Relaxed surfaces of Mg2Co5B4 (Fmmm)

Miller indices refer to the conventional cell with roughly a = 4.9 Å, b = 8.8 Å, c = 10.4 Å. A slab's termination, or an adsorbate's site, needn't be the most stable one. Unless it was free, the lattice is the bulk crystal's, which may come from another functional.

A (010) slab (24 B, 30 Co and 12 Mg atoms, net moment 0.9 μB), relaxed in r2SCAN:
66
Lattice="4.8474 0 0 0 10.521 0 0 0 27.4782" pbc="T T F"
Co 2.424 5.26 7.159
Mg 0 3.815 7.37
Mg 0 6.706 7.37
B 2.424 3.833 8.387
B 2.424 6.688 8.387
B 0 1.342 8.699
B 0 9.179 8.699
Co 1.232 2.62 9.327
Co 3.616 2.62 9.327
Co 1.232 7.901 9.327
Co 3.616 7.901 9.327
Co 1.227 0 9.398
Co 3.621 0 9.398
Co 1.206 5.26 9.365
Co 3.641 5.26 9.365
B 0 3.809 10.244
B 0 6.712 10.244
B 2.424 1.475 10.313
B 2.424 9.046 10.313
Mg 0 1.479 11.545
Mg 2.424 3.802 11.54
Co 0 5.26 11.541
Mg 2.424 6.719 11.54
Mg 0 9.042 11.545
Co 2.424 0 11.569
B 2.424 1.452 12.822
B 0 3.817 12.817
B 0 6.704 12.817
B 2.424 9.069 12.822
Co 1.209 0 13.742
Co 3.639 0 13.742
Co 1.209 2.63 13.739
Co 3.638 2.63 13.739
Co 1.209 5.26 13.736
Co 3.639 5.26 13.736
Co 1.209 7.891 13.739
Co 3.638 7.891 13.739
B 0 1.443 14.661
B 2.424 3.808 14.657
B 2.424 6.713 14.657
B 0 9.078 14.661
Co 0 0 15.937
Mg 2.424 1.458 15.938
Mg 0 3.782 15.933
Co 2.424 5.26 15.909
Mg 0 6.739 15.933
Mg 2.424 9.063 15.938
B 0 1.452 17.234
B 2.424 3.786 17.165
B 2.424 6.735 17.165
B 0 9.069 17.234
Co 1.206 0 18.113
Co 3.641 0 18.113
Co 1.227 5.26 18.081
Co 3.621 5.26 18.081
Co 1.232 2.641 18.151
Co 3.616 2.641 18.151
Co 1.232 7.88 18.151
Co 3.616 7.88 18.151
B 0 3.919 18.779
B 0 6.602 18.779
B 2.424 1.428 19.091
B 2.424 9.093 19.091
Mg 0 1.446 20.108
Mg 0 9.075 20.108
Co 2.424 0 20.319

A (010) slab (12 B, 15 Co and 6 Mg atoms, net moment 3.5 μB), relaxed in r2SCAN with the first 11 atoms held:
33
Lattice="4.8474 0 0 2.4237 5.2605 0 0 0 26.1971" pbc="T T F"
Co 2.424 0 11.546
Mg 4.847 1.463 11.546
Mg 2.424 3.798 11.546
B 2.424 1.443 12.827
B 4.847 3.818 12.827
Co 1.212 0 13.739
Co 3.636 0 13.739
Co 1.212 2.63 13.739
Co 3.636 2.63 13.739
B 4.847 1.443 14.651
B 2.424 3.818 14.651
Co 0 0 7.125
Mg 2.424 1.461 7.284
Mg 4.847 3.799 7.284
B 4.847 1.432 8.367
B 2.424 3.829 8.367
Co 1.212 2.63 9.335
Co 3.636 2.63 9.335
Co 1.19 0 9.39
Co 3.658 0 9.39
B 2.424 1.446 10.259
B 4.847 3.815 10.259
Co 0 0 15.924
Mg 2.424 1.477 15.933
Mg 4.847 3.784 15.933
B 4.847 1.484 17.199
B 2.424 3.777 17.199
Co 1.209 0 18.089
Co 3.639 0 18.089
Co 1.212 2.63 18.151
Co 3.636 2.63 18.151
B 2.424 1.345 18.801
B 4.847 3.915 18.801

A (021) slab (24 B, 30 Co and 12 Mg atoms, net moment 9.1 μB), relaxed in r2SCAN with the first 24 atoms held:
66
Lattice="4.8474 0 0 2.4237 11.3986 0 0 0 26.4008" pbc="T T F"
B 4.847 4.718 11.144
Mg 2.424 7.893 11.208
B 2.424 10.56 11.485
Co 1.212 0.844 11.771
Co 3.636 0.844 11.771
Co 4.847 6.543 11.771
B 2.424 2.527 12.058
Mg 2.424 5.193 12.334
B 4.847 8.368 12.399
Co 3.636 9.815 12.783
Co 6.059 9.815 12.783
Mg 4.847 3.038 13.233
B 4.847 11.262 13.168
B 4.847 5.704 13.509
Co 2.424 1.688 13.795
Co 3.636 7.387 13.795
Co 6.059 7.387 13.795
B 2.424 9.07 14.082
Mg 4.847 0.337 14.358
B 2.424 3.512 14.423
Co 1.212 4.959 14.808
Co 3.636 4.959 14.808
B 2.424 6.406 15.192
Mg 4.847 9.581 15.257
Mg 4.847 6.205 7.383
B 4.847 8.953 7.532
Co 2.424 4.783 7.69
B 4.847 0.674 7.918
Co 3.641 10.492 7.872
Co 6.054 10.492 7.872
Mg 4.847 3.373 8.329
B 2.424 6.593 8.27
Co 3.621 8.091 8.707
Co 6.074 8.091 8.707
Mg 2.424 1.383 9.057
B 2.424 9.537 9.209
B 2.424 3.957 9.376
Co 4.847 0.077 9.736
Co 1.24 5.672 9.786
Co 3.608 5.672 9.786
B 4.847 7.331 9.993
Mg 4.847 10.056 10.371
B 4.847 1.847 10.468
Co 1.224 3.276 10.753
Co 3.623 3.276 10.753
B 2.424 0.866 15.575
Co 1.197 2.531 15.806
Co 3.651 2.531 15.806
Co 2.424 8.233 15.808
B 4.847 4.228 16.128
Mg 4.847 6.842 16.393
B 2.424 10.077 16.375
Co 1.19 0.113 16.876
Co 3.658 0.113 16.876
B 4.847 1.599 17.302
Mg 2.424 4.774 17.326
B 2.424 7.322 17.492
Co 4.847 3.497 17.834
Co 3.614 9.094 17.826
Co 6.081 9.094 17.826
B 4.847 10.628 17.998
Mg 2.424 1.969 18.19
B 4.847 5.287 18.5
Co 3.604 6.726 18.869
Co 6.091 6.726 18.869
B 4.847 8.11 19.041

A (130) slab (36 B, 45 Co and 18 Mg atoms, net moment 7.1 μB), relaxed in r2SCAN:
99
Lattice="8.4916 0 0 0 10.521 0 0 0 24.645" pbc="T T F"
Co 6.368 0 7.347
Co 6.297 2.63 7.35
Co 1.798 5.26 7.298
Co 6.297 7.891 7.35
B 4.906 1.366 7.376
Co 6.287 5.26 7.427
B 4.906 9.155 7.376
Mg 1.98 1.525 7.506
Mg 1.98 8.996 7.506
B 7.739 1.529 7.749
B 7.739 8.992 7.749
Co 0.089 0 8.364
B 2.498 3.854 8.383
B 2.498 6.667 8.383
Co 4.088 0 8.458
Co 4.06 2.674 8.483
Co 4.098 5.26 8.472
Co 4.06 7.847 8.483
B 5.629 3.813 8.702
Mg 8.32 3.807 8.672
B 5.629 6.708 8.702
Mg 8.32 6.714 8.672
B 0.465 1.455 9.619
B 0.465 9.066 9.619
Co 2.046 0 9.828
Co 1.998 2.656 9.824
Co 1.991 5.26 9.81
Co 1.998 7.865 9.824
B 3.528 1.475 9.935
Mg 6.169 1.478 9.851
Co 6.15 5.26 9.898
B 3.528 9.046 9.935
Mg 6.169 9.043 9.851
B 6.89 3.804 10.915
B 6.89 6.717 10.915
Co 8.425 0 10.995
Co 4.106 0 11.08
Co 8.396 2.611 11.059
Mg 4.133 3.782 11.088
Co 8.389 5.26 11.097
Mg 4.133 6.739 11.088
Co 8.396 7.91 11.059
B 1.394 3.84 11.213
B 1.394 6.681 11.213
B 4.825 1.409 12.194
B 4.825 9.112 12.194
Co 6.321 0 12.323
Mg 2.075 1.482 12.323
Co 6.321 2.617 12.323
Co 2.075 5.26 12.323
Co 6.321 5.26 12.323
Co 6.321 7.904 12.323
Mg 2.075 9.039 12.323
B 7.817 1.409 12.451
B 7.817 9.112 12.451
B 2.757 3.84 13.432
B 2.757 6.681 13.432
Co 4.254 5.26 13.548
Co 0.045 0 13.565
Co 4.217 0 13.65
Co 4.247 2.611 13.586
Mg 0.018 3.782 13.557
Mg 0.018 6.739 13.557
Co 4.247 7.91 13.586
B 5.752 3.804 13.73
B 5.752 6.717 13.73
B 0.623 1.475 14.71
Co 6.492 5.26 14.747
B 0.623 9.046 14.71
Co 2.105 0 14.817
Mg 6.473 1.478 14.794
Co 2.153 2.656 14.821
Co 2.16 5.26 14.835
Co 2.153 7.865 14.821
Mg 6.473 9.043 14.794
B 3.686 1.455 15.026
B 3.686 9.066 15.026
B 7.013 3.813 15.943
B 7.013 6.708 15.943
Mg 4.322 3.807 15.973
Mg 4.322 6.714 15.973
Co 0.063 0 16.187
Co 0.09 2.674 16.162
Co 0.053 5.26 16.173
Co 0.09 7.847 16.162
Co 4.061 0 16.281
B 1.653 3.854 16.262
B 1.653 6.667 16.262
B 4.903 1.529 16.896
B 4.903 8.992 16.896
Mg 2.171 1.525 17.139
Mg 2.171 8.996 17.139
Co 6.356 5.26 17.219
Co 6.274 0 17.298
B 7.736 1.366 17.269
Co 6.345 2.63 17.295
Co 2.353 5.26 17.347
Co 6.345 7.891 17.295
B 7.736 9.155 17.269
